Relaxed structures: I4/mmm Ba2HfS4(101) on P21/c ZrO2(110)

2 cells of Ba2HfS4(101) on 2 of ZrO2(110), with [11-1] along [1-11]; the film is strained by −0.4% and −4.2% in the plane and +1.3% along its normal. The learned potential PET-MAD placed the film on the substrate, for up to three pairs of terminations. DFT then relaxed up to 6 Å on each side of the interface, with the rest of the substrate held and the rest of the film rigid, and the same atoms of each slab alone.

The interface (20 Ba, 10 Hf, 80 O, 40 S and 40 Zr atoms), relaxed in r2SCAN+rVV10:
190
Lattice="4.4875 7.2795 0 -6.1488 7.2795 0 0 0 53.76" pbc="T T F"
O -2.538 4.173 6.554
O 0.261 4.269 6.609
O -3.368 11.453 6.554
O -0.569 11.549 6.609
O -2.236 7.166 6.684
O 3.083 7.166 6.684
Zr 1.434 2.585 6.928
O -4.844 7.774 6.89
O 0.474 7.774 6.89
Zr 0.604 9.865 6.928
Zr -3.781 5.926 7.054
Zr 1.537 5.926 7.054
O -0.243 2.266 8.049
O -1.073 9.546 8.049
Zr -1.214 4.085 8.181
Zr -2.045 11.365 8.181
Zr -1.21 7.501 8.335
Zr 4.108 7.501 8.335
O 0.057 5.817 8.645
O -3.714 9.987 8.578
O 1.604 9.987 8.578
O -0.774 13.097 8.645
O -2.624 5.721 8.761
O 2.694 5.721 8.761
O -2.41 7.93 10.108
O 2.908 7.93 10.108
O -5.063 8.019 10.19
O 0.255 8.019 10.19
O -1.221 3.644 10.279
O -2.052 10.924 10.279
Zr -3.875 6.253 10.42
Zr 1.443 6.253 10.42
Zr -3.778 9.68 10.623
Zr 1.54 9.68 10.623
O 1.437 4.216 10.863
O 0.607 11.495 10.863
O -0.305 5.966 11.592
O -1.136 13.246 11.592
Zr -0.359 0.512 11.901
Zr -1.19 7.791 11.901
Zr -0.304 3.964 12.093
Zr -1.135 11.244 12.093
O -2.964 6.591 12.2
O 2.354 6.591 12.2
O 0.927 2.185 12.308
O 0.097 9.465 12.308
O -1.732 2.24 12.361
O -2.562 9.519 12.361
O -1.591 4.419 13.755
O 1.068 4.474 13.808
O -2.422 11.699 13.755
O 0.237 11.753 13.808
O -1.189 7.347 13.916
O 4.129 7.347 13.916
Zr -3.849 9.974 14.022
Zr 1.469 9.974 14.022
Zr -2.963 6.147 14.215
Zr 2.355 6.147 14.215
O -3.848 7.972 14.524
O 1.47 7.972 14.524
O 0.525 2.43 15.23
O -0.305 9.709 15.23
Zr -0.359 4.255 15.539
Zr -1.19 11.535 15.539
Zr -5.623 7.707 15.732
Zr -0.304 7.707 15.732
O -2.134 3.055 15.838
O -2.964 10.335 15.838
O -4.391 5.928 15.946
O 0.927 5.928 15.946
O -1.732 5.983 16
O 3.587 5.983 16
O -4.25 8.217 17.446
O -1.591 8.162 17.393
O 1.068 8.217 17.446
O 3.727 8.162 17.393
O -0.358 3.811 17.554
O -1.189 11.09 17.554
Zr -3.018 6.438 17.661
Zr 2.3 6.438 17.661
Zr -2.133 2.611 17.853
Zr -2.964 9.89 17.853
O -3.017 4.436 18.162
O 2.301 4.436 18.162
O -4.776 6.177 18.92
O 0.539 6.184 18.878
Zr -5.678 8 19.177
Zr -0.364 8.002 19.16
Zr 0.545 4.163 19.345
Zr -0.286 11.431 19.384
O 3.22 6.748 19.478
O -2.161 6.82 19.466
O -0.895 2.461 19.627
O 0.915 9.649 19.552
O -4.37 9.658 19.615
O -1.729 9.743 19.644
O -0.737 4.723 20.951
O -3.388 4.597 21.065
O 1.921 4.561 21.078
O -1.533 11.841 21.114
O -0.443 7.594 21.191
O -5.763 7.724 21.219
Zr -2.143 2.899 21.314
Zr -2.934 10.2 21.364
Zr 3.217 6.336 21.523
Zr -2.169 6.357 21.466
O 2.235 8.154 21.748
O -3.017 8.235 21.795
O 0.522 9.898 22.582
Zr 0.422 4.423 22.709
O 1.665 2.733 22.95
O -1.071 3.144 22.923
O -3.647 6.148 22.93
Zr 0.555 7.884 22.903
Zr -0.279 11.736 22.914
O 1.72 6.133 23.034
Zr -4.79 7.806 22.988
O -1.671 13.446 23.202
O -0.883 6.146 23.28
O -2.126 10.686 23.401
Hf -3.44 10.166 24.881
S 0.411 1.29 25.191
S -3.13 4.433 25.222
Ba 2.98 6.476 25.236
S -2.746 7.928 25.187
Hf -1.233 6.024 25.293
S 0.688 4.423 25.42
S 0.485 8.086 25.531
S -2.079 11.364 26.582
Ba -1.511 2.65 27.285
Ba -4.494 6.263 27.409
S -1.284 5.867 27.852
S -4.471 9.424 27.952
Ba -1.413 8.993 28.509
Ba 1.738 5.145 28.765
S 3.7 7.349 29.478
S 0.721 10.987 29.512
S -0.403 3.481 30.274
Hf -1.941 5.3 30.273
S -3.478 7.121 30.274
Hf -5.016 8.94 30.273
S -0.103 6.888 31.032
S -3.178 10.527 31.032
Ba 1.965 8.878 31.983
Ba -1.11 12.518 31.983
S 0.595 1.174 32.651
S -2.479 4.813 32.651
Ba 0.641 4.391 33.319
Ba -2.433 8.031 33.319
S 2.709 6.383 34.27
S -0.366 10.023 34.27
Hf 0.06 0.687 35.03
S -1.477 2.508 35.032
Hf -3.015 4.327 35.03
S -4.551 6.148 35.032
S -1.177 5.915 35.789
S -4.251 9.554 35.789
Ba 0.891 7.905 36.74
Ba -2.183 11.545 36.74
S 4.009 7.48 37.408
S 0.934 11.12 37.408
Ba -0.433 3.418 38.076
Ba -3.507 7.058 38.076
S 1.635 5.41 39.027
S -1.439 9.05 39.027
Hf 3.473 6.994 39.787
S 1.937 8.815 39.789
Hf 0.399 10.634 39.787
S -1.137 12.454 39.789
S -2.251 4.941 40.546
S -5.325 8.581 40.546
Ba -0.183 6.932 41.497
Ba -3.257 10.572 41.497
S 2.915 6.543 42.19
S -0.118 10.12 42.188
Ba -1.532 2.454 42.706
Ba -4.587 6.031 42.769
S 0.483 4.526 43.708
S -2.417 8.005 43.713
S -2.266 11.435 44.323
S 1.035 7.989 44.63
Hf 2.393 6.035 44.688
Hf -0.65 9.665 44.697
S -0.061 0.086 45.34
S -3.44 4.173 45.35
Ba -4.368 9.676 45.712
Ba -1.151 6.125 45.934
S 1.779 5.268 46.976
S -1.54 9.181 46.98
Ba -1.291 12.251 47.222

The strained slab of I4/mmm Ba2HfS4(101) alone (20 Ba, 10 Hf and 40 S atoms), relaxed in r2SCAN+rVV10:
70
Lattice="4.4875 7.2795 0 -6.1488 7.2795 0 0 0 36" pbc="T T F"
Ba 2.805 6.313 6.505
S 0.585 4.312 6.832
S 0.33 0.919 7.368
S -2.874 4.561 7.393
S -2.255 8.171 7.388
Hf -1.053 6.029 7.765
Hf -4.033 9.802 7.802
S 0.978 7.49 8.578
S -2.392 11.571 8.557
Ba -1.592 2.463 9.456
Ba -4.57 6.131 9.505
S -1.345 5.721 10.137
S -4.485 9.463 10.13
Ba -1.322 8.953 10.664
Ba 1.731 5.337 10.904
S 3.784 7.337 11.81
S 0.689 10.951 11.777
S -0.396 3.463 12.514
Hf -1.934 5.282 12.512
S -3.47 7.103 12.514
Hf -5.008 8.922 12.512
S -0.096 6.87 13.271
S -3.171 10.509 13.271
Ba 1.972 8.86 14.222
Ba -1.102 12.5 14.222
S 0.602 1.156 14.89
S -2.472 4.795 14.89
Ba 0.648 4.373 15.558
Ba -2.426 8.013 15.558
S 2.716 6.366 16.509
S -0.359 10.005 16.509
Hf 0.067 0.669 17.269
S -1.47 2.49 17.271
Hf -3.008 4.309 17.269
S -4.544 6.13 17.271
S -1.17 5.897 18.028
S -4.244 9.536 18.028
Ba 0.898 7.887 18.979
Ba -2.176 11.527 18.979
S 4.016 7.462 19.648
S 0.941 11.102 19.648
Ba -0.426 3.4 20.315
Ba -3.5 7.04 20.315
S 1.642 5.393 21.267
S -1.432 9.032 21.267
Hf 3.481 6.976 22.026
S 1.944 8.797 22.028
Hf 0.406 10.616 22.026
S -1.13 12.436 22.028
S -2.244 4.924 22.785
S -5.318 8.563 22.785
Ba -0.175 6.914 23.736
Ba -3.25 10.554 23.736
S 2.923 6.525 24.429
S -0.11 10.103 24.427
Ba -1.525 2.436 24.945
Ba -4.58 6.014 25.008
S 0.49 4.508 25.947
S -2.41 7.987 25.952
S -2.258 11.417 26.562
Hf 2.4 6.017 26.927
S 1.042 7.971 26.869
Hf -0.643 9.647 26.936
S -0.054 0.068 27.579
S -3.433 4.155 27.589
Ba -4.361 9.658 27.951
Ba -1.144 6.107 28.173
S 1.786 5.25 29.215
S -1.533 9.163 29.218
Ba -1.284 12.233 29.461

The interface (20 Ba, 10 Hf, 80 O, 40 S and 40 Zr atoms), relaxed in r2SCAN+rVV10:
190
Lattice="4.4875 7.2795 0 -6.1488 7.2795 0 0 0 56" pbc="T T F"
O -2.538 4.173 7.287
O 0.261 4.269 7.342
O -3.368 11.453 7.287
O -0.569 11.549 7.342
O -2.236 7.166 7.417
O 3.083 7.166 7.417
O -4.844 7.774 7.623
O 0.474 7.774 7.623
Zr 1.434 2.585 7.66
Zr 0.604 9.865 7.66
Zr -3.781 5.926 7.787
Zr 1.537 5.926 7.787
O -0.243 2.266 8.782
O -1.073 9.546 8.782
Zr -1.214 4.085 8.914
Zr -2.045 11.365 8.914
Zr -1.21 7.501 9.068
Zr 4.108 7.501 9.068
O -3.714 9.987 9.311
O 1.604 9.987 9.311
O 0.057 5.817 9.377
O -0.774 13.097 9.377
O -2.624 5.721 9.493
O 2.694 5.721 9.493
O -2.41 7.93 10.841
O 2.908 7.93 10.841
O -5.063 8.019 10.922
O 0.255 8.019 10.922
O -1.221 3.644 11.012
O -2.052 10.924 11.012
Zr -3.875 6.253 11.152
Zr 1.443 6.253 11.152
Zr -3.778 9.68 11.356
Zr 1.54 9.68 11.356
O 1.437 4.216 11.596
O 0.607 11.495 11.596
O -0.305 5.966 12.325
O -1.136 13.246 12.325
Zr -0.359 0.512 12.633
Zr -1.19 7.791 12.633
Zr -0.304 3.964 12.826
Zr -1.135 11.244 12.826
O -2.964 6.591 12.932
O 2.354 6.591 12.932
O 0.927 2.185 13.041
O 0.097 9.465 13.041
O -1.732 2.24 13.094
O -2.562 9.519 13.094
O -1.591 4.419 14.487
O 1.068 4.474 14.54
O -2.422 11.699 14.487
O 0.237 11.753 14.54
O -1.189 7.347 14.649
O 4.129 7.347 14.649
Zr -3.849 9.974 14.755
Zr 1.469 9.974 14.755
Zr -2.963 6.147 14.948
Zr 2.355 6.147 14.948
O -3.848 7.972 15.256
O 1.47 7.972 15.256
O 0.525 2.43 15.963
O -0.305 9.709 15.963
Zr -0.359 4.255 16.272
Zr -1.19 11.535 16.272
Zr -5.623 7.707 16.464
Zr -0.304 7.707 16.464
O -2.134 3.055 16.571
O -2.964 10.335 16.571
O -4.391 5.928 16.679
O 0.927 5.928 16.679
O -1.732 5.983 16.732
O 3.587 5.983 16.732
O -1.591 8.162 18.125
O 3.727 8.162 18.125
O -4.25 8.217 18.179
O 1.068 8.217 18.179
O -0.358 3.811 18.287
O -1.189 11.09 18.287
Zr -3.018 6.438 18.393
Zr 2.3 6.438 18.393
Zr -2.133 2.611 18.586
Zr -2.964 9.89 18.586
O -3.017 4.436 18.895
O 2.301 4.436 18.895
O -4.779 6.18 19.615
O 0.544 6.183 19.619
Zr -5.688 8.001 19.868
Zr -0.374 7.989 19.922
Zr 0.54 4.153 20.051
Zr -0.288 11.443 20.091
O -2.12 6.777 20.226
O 3.199 6.775 20.207
O -4.409 9.658 20.293
O 0.916 9.665 20.319
O -0.916 2.461 20.38
O -1.737 9.74 20.379
O -0.733 4.689 21.68
O -1.582 11.948 21.732
O -3.415 4.635 21.832
O 1.912 4.595 21.782
O -5.74 7.678 21.899
O -0.412 7.659 21.975
Zr -2.186 2.921 22.09
Zr -2.977 10.161 22.085
Zr -2.103 6.347 22.305
Zr 3.214 6.32 22.269
O -3.117 8.129 22.438
O 2.256 8.137 22.503
Zr 0.475 4.457 23.347
O 1.441 2.625 23.543
O 0.632 9.933 23.458
Zr -0.462 11.717 23.522
Zr -4.779 7.803 23.594
Zr 0.664 7.823 23.708
O -1.183 3.362 23.775
O -2.017 10.451 23.763
O 1.777 6.008 23.917
O -3.559 6.123 23.9
O -1.67 13.557 23.907
O -0.76 6.193 24.025
Ba -2.148 4.601 25.855
S 1.795 8.507 26.029
S -0.707 11.779 26.172
Ba 2.468 5.48 26.678
Ba -0.89 9.018 27.414
S 0.117 3.502 27.69
S -2.772 6.857 27.955
S -6.087 7.352 28.014
Hf 2.855 9.011 28.349
Hf -0.265 12.68 28.465
S 1.274 10.807 28.742
S 1.132 7.339 29.289
S -2.193 11.207 29.316
Ba -4.192 9.065 30.238
Ba -1.032 5.367 30.261
S -1.079 2.108 30.819
S -4.298 5.893 30.875
Ba 3.286 6.24 31.539
Ba 0.212 9.879 31.539
S 1.218 4.247 32.491
S -1.856 7.887 32.491
Hf -0.62 2.664 33.25
Hf -3.694 6.304 33.25
S -2.158 4.483 33.252
S -5.232 8.123 33.252
S 2.03 8.356 34.009
S -1.045 11.996 34.009
Ba -0.038 6.365 34.96
Ba -3.113 10.005 34.96
S -0.081 3.151 35.629
S -3.156 6.79 35.629
Ba 4.36 7.213 36.296
Ba 1.286 10.852 36.296
S 2.292 5.22 37.248
S -0.782 8.86 37.248
Hf 0.454 3.637 38.007
S -1.084 5.456 38.009
Hf -2.621 7.277 38.007
S -4.159 9.096 38.009
S -1.384 2.049 38.767
S -4.458 5.689 38.767
Ba 1.035 7.338 39.717
Ba -2.039 10.978 39.717
S 0.992 4.123 40.386
S -2.082 7.763 40.386
Ba -2.128 4.546 41.053
Ba -5.203 8.185 41.053
S 3.366 6.193 42.005
S 0.291 9.833 42.005
Hf 1.527 4.61 42.764
S -0.011 6.429 42.766
Hf -1.547 8.25 42.764
S -3.085 10.069 42.766
S -0.31 3.022 43.523
S -3.385 6.662 43.523
Ba -0.96 11.945 44.381
Ba 2.144 8.296 44.62
S 2.139 5.076 45.146
S -1.005 8.806 45.157
Ba -1.085 5.467 45.774
Ba -4.245 9.098 45.84
S 1.096 10.903 46.72
S -1.698 14.129 46.702
Hf 2.421 5.377 47.523
Hf -0.55 9.14 47.49
S 0.602 3.903 47.881
S -2.322 7.524 47.94
S 1.231 7.512 47.874
S -2.109 10.916 48.419
Ba -4.38 5.654 48.737

The strained slab of I4/mmm Ba2HfS4(101) alone (20 Ba, 10 Hf and 40 S atoms), relaxed in r2SCAN+rVV10:
70
Lattice="4.4875 7.2795 0 -6.1488 7.2795 0 0 0 36" pbc="T T F"
Ba -2.31 4.335 6.528
S 1.932 8.54 6.78
S -0.893 11.894 6.788
Ba 2.331 5.483 7.832
Ba -0.887 9.016 8.039
S 0.015 3.55 8.409
S -2.729 6.711 8.422
S 0.046 0.089 9.049
Hf 2.826 9.027 9.062
Hf -0.279 12.674 9.075
S 1.202 10.788 9.418
S 1.067 7.367 10.055
S -2.191 11.163 10.054
Ba -1.108 5.393 10.989
Ba -4.212 9.091 11.058
S -1.128 2.196 11.569
S -4.255 5.906 11.567
Ba 3.284 6.284 12.265
Ba 0.209 9.924 12.265
S 1.216 4.292 13.216
S -1.858 7.931 13.216
Hf -0.622 2.708 13.976
S -2.16 4.527 13.977
Hf -3.697 6.348 13.976
S -5.235 8.167 13.977
S 2.027 8.4 14.735
S -1.047 12.04 14.735
Ba -0.041 6.41 15.686
Ba -3.115 10.05 15.686
S -0.084 3.195 16.355
S -3.159 6.835 16.355
Ba 4.357 7.257 17.022
Ba 1.283 10.897 17.022
S 2.29 5.265 17.974
S -0.785 8.904 17.974
Hf 0.451 3.681 18.733
S -1.087 5.5 18.735
Hf -2.623 7.321 18.733
S -4.161 9.14 18.735
S -1.387 2.094 19.492
S -4.461 5.734 19.492
Ba 1.033 7.383 20.443
Ba -2.042 11.023 20.443
S 0.99 4.168 21.111
S -2.085 7.808 21.111
Ba -2.131 4.59 21.779
Ba -5.205 8.23 21.779
S 3.363 6.238 22.73
S 0.289 9.877 22.73
Hf 1.525 4.654 23.49
S -0.013 6.473 23.492
Hf -1.549 8.294 23.49
S -3.087 10.113 23.492
S -0.313 3.067 24.249
S -3.387 6.707 24.249
Ba -0.963 11.989 25.107
Ba 2.142 8.34 25.346
S 2.136 5.121 25.872
S -1.007 8.851 25.883
Ba -1.087 5.512 26.499
Ba -4.247 9.143 26.566
S 1.094 10.947 27.446
S -1.701 14.174 27.428
Hf 2.419 5.421 28.248
Hf -0.552 9.185 28.215
S 0.599 3.947 28.607
S 1.229 7.556 28.6
S -2.324 7.569 28.666
S -2.111 10.96 29.145
Ba -4.383 5.699 29.463

The interface (20 Ba, 10 Hf, 80 O, 40 S and 40 Zr atoms), relaxed in r2SCAN+rVV10:
190
Lattice="4.4875 7.2795 0 -6.1488 7.2795 0 0 0 56" pbc="T T F"
O -2.538 4.173 6.993
O 0.261 4.269 7.048
O -3.368 11.453 6.993
O -0.569 11.549 7.048
O -2.236 7.166 7.123
O 3.083 7.166 7.123
O -4.844 7.774 7.33
O 0.474 7.774 7.33
Zr 1.434 2.585 7.367
Zr 0.604 9.865 7.367
Zr -3.781 5.926 7.494
Zr 1.537 5.926 7.494
O -0.243 2.266 8.488
O -1.073 9.546 8.488
Zr -1.214 4.085 8.621
Zr -2.045 11.365 8.621
Zr -1.21 7.501 8.774
Zr 4.108 7.501 8.774
O -3.714 9.987 9.018
O 1.604 9.987 9.018
O 0.057 5.817 9.084
O -0.774 13.097 9.084
O -2.624 5.721 9.2
O 2.694 5.721 9.2
O -2.41 7.93 10.548
O 2.908 7.93 10.548
O -5.063 8.019 10.629
O 0.255 8.019 10.629
O -1.221 3.644 10.718
O -2.052 10.924 10.718
Zr -3.875 6.253 10.859
Zr 1.443 6.253 10.859
Zr -3.778 9.68 11.063
Zr 1.54 9.68 11.063
O 1.437 4.216 11.302
O 0.607 11.495 11.302
O -0.305 5.966 12.031
O -1.136 13.246 12.031
Zr -0.359 0.512 12.34
Zr -1.19 7.791 12.34
Zr -0.304 3.964 12.533
Zr -1.135 11.244 12.533
O -2.964 6.591 12.639
O 2.354 6.591 12.639
O 0.927 2.185 12.747
O 0.097 9.465 12.747
O -1.732 2.24 12.8
O -2.562 9.519 12.8
O -1.591 4.419 14.194
O 1.068 4.474 14.247
O -2.422 11.699 14.194
O 0.237 11.753 14.247
O -1.189 7.347 14.355
O 4.129 7.347 14.355
Zr -3.849 9.974 14.462
Zr 1.469 9.974 14.462
Zr -2.963 6.147 14.654
Zr 2.355 6.147 14.654
O -3.848 7.972 14.963
O 1.47 7.972 14.963
O 0.525 2.43 15.669
O -0.305 9.709 15.669
Zr -0.359 4.255 15.978
Zr -1.19 11.535 15.978
Zr -5.623 7.707 16.171
Zr -0.304 7.707 16.171
O -2.134 3.055 16.277
O -2.964 10.335 16.277
O -4.391 5.928 16.386
O 0.927 5.928 16.386
O -1.732 5.983 16.439
O 3.587 5.983 16.439
O -1.591 8.162 17.832
O 3.727 8.162 17.832
O -4.25 8.217 17.885
O 1.068 8.217 17.885
O -0.358 3.811 17.994
O -1.189 11.09 17.994
Zr -3.018 6.438 18.1
Zr 2.3 6.438 18.1
Zr -2.133 2.611 18.293
Zr -2.964 9.89 18.293
O -3.017 4.436 18.601
O 2.301 4.436 18.601
O -4.788 6.176 19.311
O 0.535 6.182 19.318
Zr -5.694 7.982 19.62
Zr -0.382 8 19.58
Zr 0.549 4.15 19.759
Zr -0.287 11.438 19.78
O -2.165 6.818 19.929
O 3.208 6.758 19.934
O -4.394 9.655 20.042
O 0.917 9.663 19.986
O -0.897 2.451 20.063
O -1.745 9.749 20.098
O -0.738 4.694 21.366
O -1.55 11.95 21.43
O 1.914 4.584 21.544
O -3.388 4.697 21.48
O -0.471 7.654 21.602
O -5.726 7.685 21.684
Zr -2.143 2.924 21.757
Zr -2.965 10.172 21.837
Zr 3.214 6.316 22.039
Zr -2.149 6.362 22.014
O 2.281 8.131 22.176
O -3.079 8.186 22.325
O 0.591 9.948 22.88
Zr 0.411 4.454 23.072
Zr -0.341 11.777 23.123
Zr 0.58 7.851 23.242
O 1.544 2.681 23.438
O -1.131 3.234 23.423
Zr -4.823 7.789 23.459
O -1.988 10.631 23.535
O -3.604 6.121 23.605
O 1.712 6.084 23.674
O -0.79 6.168 23.655
O -1.662 13.463 23.661
S -0.136 8.902 25.423
Ba -2.929 10.023 25.787
Ba 0.059 6.137 26.345
S -5.139 7.987 26.323
S -0.62 11.867 26.886
S -1.804 4.105 27.171
Hf 0.753 9.893 27.452
Hf -2.12 13.64 27.497
S 2.283 7.986 27.565
S 2.208 4.627 28.106
S -1.1 8.402 28.574
Ba -0.02 2.654 29.202
Ba -3.017 6.21 29.292
S -1.605 13.961 29.801
S 1.236 10.348 29.922
Ba 1.259 7.196 30.563
Ba -1.805 10.747 30.574
S -0.781 5.112 31.502
S -3.856 8.751 31.502
S -1.083 1.708 32.263
Hf -2.62 3.528 32.261
S -4.158 5.347 32.263
Hf -5.694 7.168 32.261
S 3.104 5.581 33.02
S 0.03 9.22 33.02
Ba 1.036 3.59 33.971
Ba -2.038 7.23 33.971
S -2.081 4.015 34.64
S -5.156 7.655 34.64
Ba 2.36 8.077 35.307
Ba -0.714 11.717 35.307
S 0.292 6.085 36.259
S -2.782 9.724 36.259
S -0.01 2.68 37.02
Hf -1.546 4.501 37.018
S -3.084 6.32 37.02
Hf -4.62 8.141 37.018
S 1.104 10.193 37.778
S -1.971 13.833 37.778
Ba 2.11 4.563 38.728
Ba -0.965 8.203 38.728
S -1.008 4.988 39.397
S -4.082 8.628 39.397
Ba -1.054 1.77 40.064
Ba -4.128 5.41 40.064
S 1.366 7.058 41.016
S -1.708 10.697 41.016
S 1.064 3.654 41.777
Hf -0.472 5.474 41.775
S -2.01 7.293 41.777
Hf -3.547 9.114 41.775
S -2.31 3.887 42.535
S -5.385 7.527 42.535
Ba 3.273 5.436 43.428
Ba 0.032 9.218 43.494
S 0.27 5.974 44.078
S -3.027 9.654 44.201
Ba -3.102 6.436 44.758
Ba 0.037 2.655 44.85
S -0.764 11.656 45.684
S 2.475 7.885 46.107
Hf 0.485 6.283 46.386
S -0.895 8.223 46.557
S -1.408 4.826 46.897
Hf -2.576 9.994 46.876
S 1.948 4.538 47.098
S -4.362 8.331 47.057
Ba 1.091 10.154 47.789
Ba -1.757 13.504 47.926
S -1.627 10.604 49.024

The strained slab of I4/mmm Ba2HfS4(101) alone (20 Ba, 10 Hf and 40 S atoms), relaxed in r2SCAN+rVV10:
70
Lattice="4.4875 7.2795 0 -6.1488 7.2795 0 0 0 38.4" pbc="T T F"
S 0.067 9.274 7.182
Ba 0.138 6.401 8.32
Ba -2.724 9.751 8.364
S -1.756 4.299 9.133
S -4.804 7.86 9.255
Hf 0.906 9.966 9.325
S 2.424 8.075 9.491
S -0.742 11.732 9.567
Hf -2.129 13.637 9.843
S 2.059 4.693 10.08
S -0.968 8.312 10.515
Ba -0.045 2.719 11.367
Ba -3.051 6.23 11.44
S 1.335 10.327 12.027
S -1.858 13.896 12.147
Ba 1.229 7.243 12.744
Ba -1.703 10.71 12.723
S -0.765 5.128 13.683
S -3.839 8.768 13.683
S -1.067 1.724 14.444
Hf -2.603 3.545 14.443
S -4.141 5.364 14.444
Hf -5.678 7.185 14.443
S 3.121 5.597 15.202
S 0.047 9.237 15.202
Ba 1.053 3.607 16.153
Ba -2.022 7.246 16.153
S -2.065 4.032 16.821
S -5.139 7.671 16.821
Ba 2.377 8.094 17.489
Ba -0.698 11.733 17.489
S 0.309 6.101 18.44
S -2.765 9.741 18.44
S 0.007 2.697 19.201
Hf -1.53 4.518 19.2
S -3.067 6.337 19.201
Hf -4.604 8.158 19.2
S 1.12 10.21 19.959
S -1.954 13.85 19.959
Ba 2.127 4.58 20.91
Ba -0.948 8.219 20.91
S -0.991 5.005 21.578
S -4.066 8.644 21.578
Ba -1.037 1.787 22.246
Ba -4.112 5.427 22.246
S 1.383 7.074 23.197
S -1.692 10.714 23.197
S 1.081 3.67 23.959
Hf -0.456 5.491 23.957
S -1.994 7.31 23.959
Hf -3.53 9.131 23.957
S -2.294 3.903 24.716
S -5.368 7.543 24.716
Ba 3.29 5.453 25.61
Ba 0.049 9.234 25.676
S 0.287 5.991 26.259
S -3.011 9.671 26.383
Ba -3.086 6.453 26.939
Ba 0.053 2.671 27.032
S -0.748 11.673 27.866
S 2.492 7.902 28.289
Hf 0.502 6.3 28.568
S -0.879 8.24 28.738
S -1.392 4.842 29.078
Hf -2.56 10.011 29.058
S -4.345 8.348 29.239
S 1.965 4.554 29.28
Ba 1.108 10.171 29.971
Ba -1.741 13.52 30.108
S -1.61 10.621 31.205
